Relaxed point defects in RbZn4As3 (P4/mmm)

Each is one defect in a periodic cell, named by the atoms that it adds and removes. Nearby atoms may have rearranged, and its site needn't be the most stable one. Unless it was free, the lattice is the bulk crystal's, which may come from another functional.

Rb in place of one As atom (As23Rb9Zn32, charge +4), loosely relaxed in r2SCAN+rVV10:
64
Lattice="-8.2458 -8.2458 0 8.2458 -8.2458 0 0 -8.2458 10.3105" pbc="T T T"
Rb 2.147 -14.32 1.935
As -2.081 -10.296 1.977
As 6.184 -10.279 1.975
As -1.969 -14.397 2.095
As 2.045 -10.403 2.118
As -6.197 -10.169 2.085
As -2.193 -6.153 2.105
As 2.061 -6.159 2.112
Zn -0.07 -18.627 3.402
Zn -2.147 -16.54 3.402
Zn -2.093 -12.293 3.439
Zn 6.186 -12.279 3.428
Zn -4.081 -10.398 3.391
Zn -0.093 -10.316 3.401
Zn 4.187 -10.298 3.381
Zn -2.014 -8.31 3.397
Zn -4.128 -14.475 3.5
Zn -6.202 -12.338 3.491
Zn 2.044 -8.232 3.499
Zn -0.02 -6.222 3.461
Zn -0.578 -14.517 4.043
Zn 2.05 -17.059 4.061
Zn 4.766 -14.511 4.136
Zn 2.058 -11.71 4.152
As -4.109 -12.417 5.099
As 4.137 -8.353 5.107
As -0.029 -8.334 5.095
As -0.024 -4.179 5.092
As -0.056 -16.597 5.177
As -0.028 -12.442 5.156
As 4.155 -12.415 5.177
As -4.082 -8.369 5.188
Zn -6.174 -12.338 6.731
Zn 2.067 -8.211 6.736
Zn 0.001 -18.654 6.837
Zn -2.116 -16.454 6.83
Zn -4.128 -14.458 6.754
Zn -2.09 -12.32 6.791
Zn 6.226 -12.311 6.8
Zn -4.101 -10.395 6.85
Zn 0.004 -10.286 6.812
Zn -1.998 -8.213 6.834
Zn 0 -6.211 6.752
Zn 2.063 -16.453 6.853
Zn -0.002 -14.47 6.906
Zn 4.109 -14.473 6.905
Zn 2.066 -12.358 6.903
Zn 4.142 -10.295 6.851
As -2.047 -18.506 8.181
As 2.067 -18.527 8.159
As -6.187 -14.393 8.153
As -2.091 -14.376 8.165
As 2.053 -14.408 8.224
As 6.199 -14.374 8.16
As -2.034 -10.271 8.171
As 2.061 -10.258 8.16
Rb -0.107 -20.489 10.142
Rb -4.024 -16.562 10.149
Rb -4.021 -12.216 10.134
Rb -0.106 -8.29 10.156
Rb 0.021 -16.433 10.301
Rb 4.095 -16.431 10.291
Rb 0.026 -12.37 10.297
Rb 4.087 -12.37 10.29

Rb in place of one As atom (As23Rb9Zn32, charge -2), relaxed in r2SCAN+rVV10:
64
Lattice="-8.2458 -8.2458 0 8.2458 -8.2458 0 0 -8.2458 10.3105" pbc="T T T"
Rb -0.032 -8.248 0.283
As 2.164 -14.342 1.993
As -6.083 -10.384 1.981
As -2.166 -14.364 2.06
As 6.099 -10.37 2.055
As -1.995 -10.453 2.27
As 2.026 -10.356 2.277
As 2.064 -6.155 2.257
As -2.012 -6.042 2.263
Zn -5.133 -8.238 2.739
Zn 0.004 -13.742 2.908
Zn 0.014 -2.846 2.891
Zn 5.56 -8.247 3.044
Zn -2.193 -8.243 3.346
Zn 1.98 -8.247 3.514
Zn 4.134 -14.287 3.594
Zn -6.123 -12.33 3.632
Zn -4.088 -10.412 3.592
Zn 4.074 -10.374 3.624
Zn -4.15 -14.35 3.655
Zn 2.02 -12.393 3.716
Zn 0.02 -5.875 3.734
Zn -2.035 -12.42 3.796
Zn 6.143 -12.296 3.766
Zn -0.003 -10.477 3.813
Rb 0.285 -16.548 4.182
As -0.068 -8.111 5.025
As -3.959 -16.493 5.248
As 3.871 -16.488 5.249
As -4.145 -12.353 5.299
As 4.086 -12.354 5.3
As -0.01 -19.851 5.38
As -0.013 -13.257 5.379
Zn -0.024 -10.453 6.312
Zn -0.017 -5.934 6.399
Zn -2.044 -8.239 6.628
Zn 1.866 -8.237 6.666
Zn -1.941 -12.464 6.85
Zn 4.106 -14.453 6.933
Zn -4.136 -14.45 6.92
Zn 1.898 -12.471 6.852
Zn -6.279 -12.27 6.875
Zn 6.248 -12.279 6.865
Zn -4.128 -10.268 6.948
Zn 4.096 -10.281 6.938
Zn -2.128 -16.515 7.003
Zn 2.138 -16.51 7.108
Zn 0.014 -17.914 7.18
Zn 0.011 -15.136 7.153
As -6.31 -14.436 8.048
As 6.289 -14.442 8.05
As -1.932 -10.298 8.026
As 1.909 -10.304 8.02
As -2.103 -18.582 8.377
As 2.105 -18.609 8.428
As -2.094 -14.429 8.355
As 2.094 -14.396 8.404
Rb -4.245 -16.499 10.002
Rb 0.009 -12.391 10.144
Rb 0.007 -20.599 10.166
Rb 4.19 -16.495 10.198
Rb -4.102 -20.605 10.289
Rb -4.089 -12.388 10.289
Rb -0.017 -8.25 10.275

Zn in place of one As atom (As23Rb8Zn33, charge -3), relaxed in r2SCAN+rVV10:
64
Lattice="-8.2458 -8.2458 0 8.2458 -8.2458 0 0 -8.2458 10.3105" pbc="T T T"
Rb 0.002 -16.458 0.012
Rb 4.096 -12.257 0.001
Rb 0.007 -4.064 0.022
As -2.116 -14.329 2.018
As 2.094 -14.338 2.053
As -2.064 -10.254 2.148
As -2.071 -6.155 2.123
As 2.066 -6.162 2.142
As 6.209 -10.265 2.158
As -6.248 -10.241 2.217
As 2.039 -10.238 2.183
Zn -0.014 -14.657 3.386
Zn -4.089 -14.515 3.487
Zn 4.092 -14.519 3.484
Zn -2.074 -12.369 3.508
Zn 2.044 -12.366 3.519
Zn -6.256 -12.341 3.525
Zn 6.232 -12.339 3.511
Zn -4.157 -10.353 3.501
Zn 4.15 -10.347 3.498
Zn -0.007 -6.351 3.49
Zn -1.924 -16.416 3.58
Zn -0.023 -10.476 3.562
Zn -2.064 -8.218 3.562
Zn 2.064 -8.21 3.617
Zn 1.91 -16.408 3.692
Zn -0.037 -18.484 3.811
As 4.123 -12.454 5.148
As -4.075 -8.304 5.15
As 4.143 -8.298 5.15
As -0.014 -4.429 5.146
Zn -0.045 -16.43 5.156
As -0.014 -12.581 5.151
As -4.12 -12.454 5.153
As -0.016 -8.434 5.152
Zn -0.016 -18.487 6.495
Zn 1.913 -16.408 6.628
Zn -1.921 -16.401 6.718
Zn -0.006 -10.473 6.742
Zn -2.055 -8.21 6.742
Zn 2.074 -8.206 6.685
Zn -4.088 -14.507 6.82
Zn 4.094 -14.52 6.807
Zn -2.06 -12.363 6.798
Zn 2.066 -12.36 6.778
Zn -6.243 -12.33 6.769
Zn 6.245 -12.342 6.785
Zn -4.15 -10.339 6.805
Zn 4.161 -10.349 6.798
Zn -0.019 -6.343 6.808
Zn -0.03 -14.647 6.915
As -2.021 -18.507 8.129
As 2.012 -18.488 8.101
As -2.053 -10.248 8.15
As 2.053 -10.235 8.122
As -6.188 -14.401 8.152
As 6.166 -14.399 8.183
As 2.093 -14.339 8.24
As -2.122 -14.315 8.294
Rb 0.005 -20.555 10.275
Rb -4.147 -20.5 10.305
Rb -4.138 -16.461 10.306
Rb 0.001 -16.461 10.286
Rb 4.108 -16.475 10.301

Zn in place of one As atom (As23Rb8Zn33, charge -2, atomic moments summing to 0.6 μB), relaxed in r2SCAN+rVV10:
64
Lattice="-8.2458 -8.2458 0 8.2458 -8.2458 0 0 -8.2458 10.3105" pbc="T T T"
Rb 0.007 -4.079 0.01
As -2.116 -14.371 2.022
As 2.091 -14.381 2.062
As 6.178 -10.286 2.135
As -2.075 -6.17 2.114
As 2.064 -6.181 2.135
As -6.228 -10.264 2.2
As -2.072 -10.279 2.161
As 2.033 -10.266 2.187
Zn -0.019 -14.627 3.375
Zn -4.095 -14.503 3.49
Zn 4.098 -14.499 3.489
Zn -6.221 -12.355 3.517
Zn -2.064 -12.394 3.501
Zn 2.037 -12.386 3.515
Zn 6.204 -12.35 3.498
Zn -4.156 -10.339 3.521
Zn 4.136 -10.335 3.51
Zn -0.01 -6.253 3.472
Zn -1.925 -16.439 3.574
Zn -0.027 -10.412 3.563
Zn -2.062 -8.219 3.559
Zn 2.07 -8.218 3.612
Zn -0.043 -18.451 3.675
Zn 1.923 -16.421 3.691
Zn -0.043 -16.415 5.149
As -0.014 -12.548 5.149
As 4.126 -12.442 5.149
As 4.151 -8.285 5.148
As -4.117 -12.446 5.153
As -4.069 -8.284 5.153
As -0.01 -8.326 5.152
As -0.014 -4.25 5.15
Zn -0.023 -18.447 6.623
Zn 1.917 -16.43 6.622
Zn -1.925 -16.44 6.719
Zn -0.009 -10.414 6.74
Zn -2.05 -8.218 6.748
Zn 2.078 -8.214 6.691
Zn -4.094 -14.498 6.812
Zn 4.103 -14.505 6.808
Zn -2.049 -12.387 6.805
Zn 2.054 -12.385 6.781
Zn 6.212 -12.359 6.804
Zn -6.211 -12.344 6.786
Zn -4.139 -10.328 6.787
Zn 4.155 -10.339 6.785
Zn -0.018 -6.249 6.825
Zn -0.024 -14.614 6.918
As 2.035 -18.509 8.114
As -2.053 -10.278 8.145
As 2.053 -10.266 8.111
As -2.052 -18.538 8.161
As -6.184 -14.421 8.16
As 2.091 -14.385 8.231
As 6.169 -14.421 8.195
As -2.115 -14.371 8.277
Rb 0.005 -20.571 10.292
Rb -4.151 -20.532 10.309
Rb 4.094 -20.536 10.304
Rb -8.241 -16.487 10.305
Rb -4.141 -16.492 10.309
Rb -0.002 -16.486 10.308
Rb 4.103 -16.497 10.302

Zn in place of one Rb atom (As24Rb7Zn33, charge +1), loosely relaxed in r2SCAN+rVV10:
64
Lattice="-8.2458 -8.2458 0 8.2458 -8.2458 0 0 -8.2458 10.3105" pbc="T T T"
Rb -4.086 -12.377 -0.001
Rb 3.899 -8.114 0.004
Rb 0.176 -4.386 0.008
As -2.092 -14.471 2.138
As 2.061 -14.471 2.146
As -6.189 -10.382 2.126
As 2.028 -10.367 2.109
As -2.041 -10.337 2.082
As -2.076 -6.257 2.112
As 2.099 -6.206 2.217
As 6.262 -10.321 2.26
Zn -4.099 -10.243 3.43
Zn 2.069 -16.531 3.481
Zn -0.01 -14.357 3.461
Zn 4.112 -14.346 3.51
Zn -2.058 -12.375 3.478
Zn 2.082 -12.407 3.549
Zn -0.019 -10.237 3.504
Zn 4.051 -10.18 3.464
Zn -2.062 -8.302 3.524
Zn 2.051 -8.294 3.525
Zn -0.006 -6.126 3.478
Zn 0.118 -18.442 3.611
Zn -2.047 -16.427 3.607
Zn -4.094 -14.327 3.599
Zn 6.223 -12.516 3.554
Zn -6.173 -12.378 3.607
As 4.131 -16.396 5.143
As 4.202 -12.176 5.093
As 0.016 -8.117 5.146
As -0.011 -20.484 5.163
As -4.112 -16.392 5.163
As 0.023 -16.357 5.166
As -4.043 -12.154 5.214
As -0.007 -12.245 5.156
Zn 4.168 -14.327 6.708
Zn 2.098 -12.361 6.706
Zn 0.091 -10.198 6.729
Zn -2.037 -8.208 6.71
Zn -0.025 -18.469 6.806
Zn -2.052 -16.557 6.781
Zn 2.062 -16.518 6.795
Zn 0.014 -14.37 6.844
Zn -4.118 -14.344 6.788
Zn -2.001 -12.532 6.751
Zn -6.153 -12.388 6.768
Zn 6.202 -12.395 6.836
Zn -4.221 -10.164 6.827
Zn 2.083 -8.278 6.816
Zn 4.138 -10.248 6.87
Zn 0.001 -6.129 6.855
As 2.117 -14.43 8.102
As -2.022 -10.349 8.065
As -2.052 -18.597 8.22
As 2.017 -18.593 8.207
As -6.169 -14.46 8.155
As -2.067 -14.518 8.197
As 6.164 -14.495 8.177
As 2.049 -10.363 8.181
Rb -0.003 -20.846 10.305
Rb -0.044 -16.573 10.308
Rb -4.309 -16.537 10.309
Rb -4.175 -12.467 10.303
Zn -1.57 -9.847 10.309

Zn in place of one As atom (As47Rb16Zn65, charge +3), relaxed in r2SCAN+rVV10:
128
Lattice="8.2458 8.2458 -10.3105 8.2458 -8.2458 -10.3105 -8.2458 8.2458 -10.3105" pbc="T T T"
Zn 6.128 8.202 -27.457
Zn 8.21 6.119 -27.439
As 8.23 8.254 -25.778
Zn 4.116 6.152 -24.162
Zn 4.116 10.306 -24.173
Zn 6.164 4.103 -24.144
Zn 10.312 4.108 -24.135
Zn 8.266 6.113 -24.12
Zn 6.101 8.251 -24.085
As 6.209 2.055 -22.752
As 10.32 2.058 -22.754
As 14.426 2.057 -22.759
As 2.065 6.19 -22.751
As 6.195 6.182 -22.783
As 2.061 10.304 -22.778
As 2.065 14.42 -22.75
As 2.069 2.06 -22.666
Rb 8.264 4.132 -20.624
Rb 4.19 4.173 -20.645
Rb 0.006 8.261 -20.616
Rb 4.121 8.257 -20.617
Rb 0.005 12.351 -20.615
Rb 4.122 12.353 -20.617
As 6.182 2.063 -18.492
As 10.309 2.062 -18.479
As 2.065 6.138 -18.491
As 6.212 6.222 -18.501
As 2.065 10.307 -18.481
Zn 2.076 2.057 -18.043
Zn 6.238 -0.045 -17.154
Zn -2.112 4.164 -17.15
Zn 4.163 -2.124 -17.128
Zn 8.264 -2.101 -17.094
Zn 12.358 -2.102 -17.089
Zn 10.308 -0.019 -17.127
Zn 10.31 4.143 -17.128
Zn 6.243 4.17 -17.15
Zn -0.034 6.246 -17.127
Zn 4.164 6.247 -17.131
Zn 8.267 6.223 -17.095
Zn -2.092 8.269 -17.097
Zn 2.063 8.257 -17.074
Zn 6.221 8.269 -17.099
Zn -0.005 10.307 -17.12
Zn 4.133 10.306 -17.118
Zn -2.094 12.346 -17.097
Zn 2.062 12.358 -17.074
Zn 8.274 2.061 -17.037
Zn 12.344 2.061 -17.038
Zn -0.201 2.05 -16.917
Zn 4.34 2.065 -16.903
Zn 2.054 -0.258 -16.829
Zn 2.07 4.376 -16.832
As 4.127 0.01 -15.472
As 8.235 -0.012 -15.479
As 12.37 -0.011 -15.476
As -0.002 4.104 -15.474
As 4.138 4.116 -15.468
As 8.244 4.134 -15.477
As 0.004 8.24 -15.472
As 4.127 8.238 -15.473
As 0 12.37 -15.471
Zn 8.253 2.059 -13.865
Zn -4.131 6.213 -13.851
Zn 6.211 -4.139 -13.841
Zn 10.31 -4.137 -13.772
Zn 4.113 -2.133 -13.804
Zn 8.259 -2.093 -13.849
Zn 2.065 -0.001 -13.786
Zn 6.264 0.005 -13.775
Zn 10.305 -0.012 -13.808
Zn 0.002 2.06 -13.812
Zn 4.127 2.061 -13.814
Zn -2.139 4.111 -13.78
Zn 2.066 4.119 -13.785
Zn 6.271 4.114 -13.772
Zn 10.308 4.128 -13.805
Zn 8.26 6.215 -13.849
Zn 0.021 6.251 -13.812
Zn 4.114 6.255 -13.802
Zn -2.081 8.257 -13.838
Zn 2.068 8.255 -13.826
Zn 6.213 8.256 -13.845
Zn -4.128 10.306 -13.779
Zn 0.016 10.305 -13.819
Zn 4.128 10.306 -13.826
As 6.182 -2.063 -12.47
As -2.049 6.178 -12.476
As 6.184 6.183 -12.469
As 2.066 -2.064 -12.443
As -2.06 2.059 -12.443
As 2.065 2.058 -12.438
As 6.187 2.058 -12.442
As 2.066 6.181 -12.443
Rb 4.115 -4.115 -10.313
Rb 8.19 -4.072 -10.335
Rb 0.004 0.004 -10.316
Rb 4.124 0.002 -10.316
Rb 0.003 4.117 -10.316
Rb 4.124 4.118 -10.316
Rb -4.056 8.191 -10.335
Rb 0.02 8.233 -10.313
Rb 4.114 8.235 -10.313
Rb 8.192 8.197 -10.333
As 6.189 -6.185 -8.184
As 2.068 -2.048 -8.182
As 6.166 -2.026 -8.189
As -2.052 2.062 -8.18
As 2.065 2.062 -8.207
As 6.178 2.062 -8.179
As -2.036 6.146 -8.191
As 6.164 6.15 -8.189
As -6.182 6.229 -8.18
As 2.066 6.172 -8.181
Zn 4.113 -2.023 -6.778
Zn 2.066 0.019 -6.818
Zn 0.02 2.061 -6.812
Zn 4.109 2.059 -6.806
Zn -2.027 4.099 -6.787
Zn 2.064 4.104 -6.817
As 4.132 -4.115 -5.167
As -4.123 4.127 -5.162
As 0.028 0.025 -5.141
As 4.102 0.027 -5.137
As 0.024 4.098 -5.141
As 4.101 4.094 -5.137
Zn 2.066 0.011 -3.459
Zn 0.021 2.061 -3.479
